Relaxed structures: P-62m SrP(10-10) on I4/mmm Bi2O2Se(103)

2 cells of SrP(10-10) on 3 of Bi2O2Se(103), with [1-213] along [3-3-1]; the film is strained by +4.8% and −3.3% in the plane and −0.6% along its normal. The learned potential PET-MAD placed the film on the substrate, for up to three pairs of terminations. DFT then relaxed up to 6 Å on each side of the interface, with the rest of the substrate held and the rest of the film rigid, and the same atoms of each slab alone.

The interface (48 Bi, 48 O, 48 P, 24 Se and 48 Sr atoms), relaxed in r2SCAN+rVV10:
216
Lattice="-5.8267 -8.4443 0 5.8267 -8.4443 0 0 0 64" pbc="T T F"
O -1.971 -10.204 7.667
O 1.914 -10.204 7.667
O -0.029 -1.759 7.667
Bi -1.965 -12.443 8.196
Bi 1.919 -12.443 8.196
Bi -0.023 -3.998 8.196
Se -0.012 -14.897 8.461
Bi -3.964 -9.367 8.501
Bi -0.08 -9.367 8.501
Bi 3.804 -9.367 8.501
Se -1.955 -6.453 8.461
Se 1.93 -6.453 8.461
O -0.02 -11.511 9.005
O -1.963 -3.067 9.005
O 1.922 -3.067 9.005
O -1.952 -12.75 10.391
O 1.933 -12.75 10.391
O -0.009 -4.306 10.391
Bi -3.889 -6.596 10.795
Bi -0.004 -6.596 10.795
Bi 3.88 -6.596 10.795
Se -1.916 -9.255 11.025
Se 1.968 -9.255 11.025
Se 0.026 -0.81 11.025
Bi -0.011 -11.906 11.345
Bi -1.953 -3.462 11.345
Bi 1.931 -3.462 11.345
O -0.008 -14.091 11.812
O -1.95 -5.647 11.812
O 1.934 -5.647 11.812
O -3.885 -7.039 13.176
O 0 -7.039 13.176
O 3.885 -7.039 13.176
Bi -3.884 -9.292 13.712
Bi 0 -9.292 13.712
Bi 3.885 -9.292 13.712
Se -1.942 -11.931 13.879
Se 1.942 -11.931 13.879
Se 0 -3.487 13.879
Bi 0 -14.57 14.047
Bi -1.942 -6.126 14.047
Bi 1.942 -6.126 14.047
O 0 -16.823 14.582
O -1.942 -8.379 14.582
O 1.942 -8.379 14.582
O -3.884 -9.719 15.988
O 0 -9.719 15.988
O 3.885 -9.719 15.988
Bi 0 -11.972 16.523
Bi -1.942 -3.528 16.523
Bi 1.942 -3.528 16.523
Se -3.884 -6.167 16.691
Se 0 -6.167 16.691
Se 3.885 -6.167 16.691
Bi -1.942 -8.806 16.858
Bi 1.942 -8.806 16.858
Bi 0 -0.362 16.858
O -1.942 -11.059 17.394
O 1.942 -11.059 17.394
O 0 -2.615 17.394
O 0 -12.4 18.799
O -1.942 -3.955 18.799
O 1.942 -3.955 18.799
Bi 0 -14.653 19.335
Bi -1.942 -6.208 19.335
Bi 1.942 -6.208 19.335
Se -3.884 -8.848 19.502
Se 0 -8.848 19.502
Se 3.885 -8.848 19.502
Bi -1.942 -11.487 19.67
Bi 1.942 -11.487 19.67
Bi 0 -3.042 19.67
O -1.942 -13.74 20.205
O 1.942 -13.74 20.205
O 0 -5.295 20.205
O 0 -15.08 21.611
O -1.942 -6.636 21.611
O 1.942 -6.636 21.611
Bi -1.942 -8.889 22.147
Bi 1.942 -8.889 22.147
Bi 0 -0.444 22.147
Se 0 -11.528 22.314
Se -1.942 -3.084 22.314
Se 1.942 -3.084 22.314
Bi -3.885 -5.723 22.481
Bi 0 -5.723 22.481
Bi 3.885 -5.723 22.481
O -3.884 -7.976 23.017
O 0 -7.976 23.017
O 3.885 -7.976 23.017
O -1.95 -9.284 24.416
O 1.953 -9.277 24.427
O -0.035 -0.853 24.413
Bi -1.998 -11.488 25.018
Bi 1.952 -11.533 25.038
Se -1.963 -5.806 25.096
Bi -0.078 -3.188 25.135
Se 0.02 -14.159 25.229
Bi -3.922 -8.475 25.241
Se 2.056 -5.733 25.157
Bi 3.883 -8.45 25.303
Bi 0.003 -8.421 25.262
O -3.94 -10.627 25.765
O -0.001 -10.595 25.763
O 3.87 -10.596 25.835
O 1.965 -12.11 27.226
O -2.001 -11.923 27.343
O -0.155 -3.72 27.313
Bi 1.553 -14.2 27.477
Bi 3.677 -5.592 27.619
Bi 0.026 -5.823 27.743
Se -1.992 -8.715 27.837
Se 1.988 -8.592 28.048
Se 5.794 -8.482 28.104
Bi -0.098 -10.814 28.284
Bi 3.773 -10.882 28.409
Bi -3.963 -10.656 28.37
O -0.069 -13.507 28.711
O 1.901 -5.197 28.794
O -0.993 -5.764 29.565
Sr 3.707 -7.973 30.714
Sr -1.889 -7.691 30.761
Sr 0.765 -13.252 30.905
Sr 0.779 -4.813 30.884
P 2.633 -10.876 31.008
P -0.943 -10.675 31.001
P -3.166 -10.629 31.024
P -0.957 -2.259 31.076
P -0.31 -15.019 33.108
P -3.862 -6.577 33.105
P 2.022 -6.606 33.091
Sr -2.094 -12.453 33.217
Sr -4.977 -9.466 33.16
Sr 0.866 -9.524 33.175
P -0.236 -6.62 33.224
Sr -2.048 -4.075 33.246
Sr -2.067 -7.929 35.277
Sr 3.766 -7.923 35.274
P -3.206 -10.806 35.468
P -0.913 -10.802 35.467
P 2.621 -10.806 35.468
P -0.913 -2.358 35.467
Sr 0.853 -13.532 35.634
Sr 0.853 -5.087 35.634
Sr -4.972 -9.312 37.617
Sr 0.855 -9.312 37.617
P -0.914 -15.022 37.783
P -3.207 -6.582 37.785
P -0.914 -6.578 37.783
P 2.62 -6.582 37.785
Sr -2.06 -12.146 37.949
Sr -2.06 -3.702 37.949
Sr 0.853 -13.79 40.095
P -3.849 -10.816 40.095
P -0.27 -10.81 40.094
P 1.978 -10.816 40.095
Sr -2.06 -8.21 40.093
Sr 3.767 -8.21 40.093
Sr 0.853 -5.346 40.095
P -0.27 -2.366 40.094
Sr -2.06 -12.146 42.238
Sr -2.06 -3.702 42.238
P -0.913 -15.024 42.403
P -3.206 -6.584 42.404
P -0.913 -6.58 42.403
P 2.621 -6.584 42.404
Sr -4.974 -9.31 42.57
Sr 0.853 -9.31 42.57
Sr 0.855 -13.534 44.553
Sr 0.855 -5.089 44.553
P -3.207 -10.805 44.721
P -0.914 -10.8 44.72
P 2.62 -10.805 44.721
P -0.914 -2.356 44.72
Sr -2.06 -7.924 44.886
Sr 3.767 -7.924 44.886
P -0.27 -15.032 47.031
Sr -2.06 -12.432 47.029
Sr -4.973 -9.568 47.031
Sr 0.853 -9.568 47.031
P -3.849 -6.594 47.031
P -0.27 -6.588 47.031
P 1.978 -6.594 47.031
Sr -2.06 -3.988 47.029
Sr -2.06 -7.924 49.175
Sr 3.767 -7.924 49.175
P -3.206 -10.806 49.34
P -0.913 -10.802 49.339
P 2.621 -10.806 49.34
P -0.913 -2.358 49.339
Sr 0.853 -13.532 49.507
Sr 0.853 -5.087 49.507
Sr -4.972 -9.312 51.489
Sr 0.855 -9.312 51.489
P -0.914 -15.022 51.656
P -3.207 -6.582 51.657
P -0.914 -6.578 51.656
P 2.62 -6.582 51.657
Sr -2.06 -12.146 51.822
Sr -2.06 -3.702 51.822
Sr -2.06 -8.257 53.888
Sr 3.766 -8.257 53.888
Sr 0.856 -13.809 53.96
Sr 0.856 -5.365 53.96
P -3.838 -10.825 54.081
P -0.28 -10.823 54.08
P 1.989 -10.825 54.081
P -0.28 -2.378 54.08
P -0.948 -15.04 56.117
Sr -2.059 -12.333 56.128
P -3.171 -6.598 56.124
P -0.948 -6.596 56.117
P 2.656 -6.598 56.124
Sr -2.059 -3.888 56.128
Sr -4.973 -8.902 56.342
Sr 0.854 -8.902 56.342

The strained slab of P-62m SrP(10-10) alone (48 P and 48 Sr atoms), relaxed in r2SCAN+rVV10:
96
Lattice="-5.8267 -8.4443 0 5.8267 -8.4443 0 0 0 40.32" pbc="T T F"
Sr 0.837 -13.146 7.377
Sr 0.837 -4.701 7.377
P -3.187 -10.834 7.606
P -0.966 -10.835 7.607
P 2.639 -10.834 7.606
Sr -2.077 -8.125 7.616
Sr 3.75 -8.125 7.616
P -0.966 -2.391 7.607
P -0.288 -15.047 9.65
P -3.867 -6.604 9.651
P -0.288 -6.603 9.65
P 1.96 -6.604 9.651
Sr -2.077 -12.489 9.841
Sr -4.99 -9.597 9.759
Sr 0.837 -9.597 9.759
Sr -2.077 -4.045 9.841
Sr -2.077 -7.932 11.875
Sr 3.75 -7.932 11.875
P -3.223 -10.81 12.074
P -0.931 -10.806 12.073
P 2.603 -10.81 12.074
P -0.931 -2.362 12.073
Sr 0.836 -13.536 12.241
Sr 0.836 -5.092 12.241
Sr -4.989 -9.316 14.223
Sr 0.837 -9.316 14.223
P -0.931 -15.026 14.39
P -3.225 -6.587 14.391
P -0.931 -6.582 14.39
P 2.602 -6.587 14.391
Sr -2.077 -12.15 14.556
Sr -2.077 -3.706 14.556
Sr 0.836 -13.794 16.702
P -3.867 -10.82 16.701
P -0.287 -10.814 16.701
P 1.96 -10.82 16.701
Sr -2.077 -8.214 16.699
Sr 3.75 -8.214 16.699
Sr 0.836 -5.35 16.702
P -0.287 -2.37 16.701
Sr -2.077 -12.151 18.845
Sr -2.078 -3.706 18.845
P -0.931 -15.028 19.009
P -3.223 -6.588 19.01
P -0.931 -6.584 19.009
P 2.604 -6.588 19.01
Sr -4.991 -9.314 19.177
Sr 0.836 -9.314 19.177
Sr 0.837 -13.538 21.159
Sr 0.837 -5.094 21.159
P -3.225 -10.809 21.327
P -0.931 -10.804 21.326
P 2.602 -10.809 21.327
P -0.931 -2.36 21.326
Sr -2.077 -7.928 21.492
Sr 3.749 -7.928 21.492
P -0.287 -15.036 23.637
Sr -2.077 -12.436 23.636
Sr -4.991 -9.572 23.638
Sr 0.836 -9.572 23.638
P -3.867 -6.598 23.638
P -0.287 -6.592 23.637
P 1.96 -6.598 23.638
Sr -2.077 -3.992 23.636
Sr -2.078 -7.928 25.781
Sr 3.749 -7.928 25.781
P -3.223 -10.81 25.947
P -0.931 -10.806 25.945
P 2.603 -10.81 25.947
P -0.931 -2.362 25.945
Sr 0.836 -13.536 26.113
Sr 0.836 -5.092 26.113
Sr -4.989 -9.316 28.095
Sr 0.837 -9.316 28.095
P -0.931 -15.026 28.262
P -3.225 -6.587 28.264
P -0.931 -6.582 28.262
P 2.602 -6.587 28.264
Sr -2.077 -12.15 28.428
Sr -2.077 -3.706 28.428
Sr -2.078 -8.261 30.495
Sr 3.749 -8.261 30.495
Sr 0.838 -13.813 30.567
Sr 0.838 -5.369 30.567
P -3.855 -10.829 30.688
P -0.297 -10.827 30.686
P 1.972 -10.829 30.688
P -0.297 -2.383 30.686
P -0.965 -15.045 32.723
Sr -2.076 -12.337 32.734
P -3.189 -6.602 32.731
P -0.965 -6.6 32.723
P 2.638 -6.602 32.731
Sr -2.076 -3.893 32.734
Sr -4.99 -8.906 32.948
Sr 0.837 -8.906 32.948
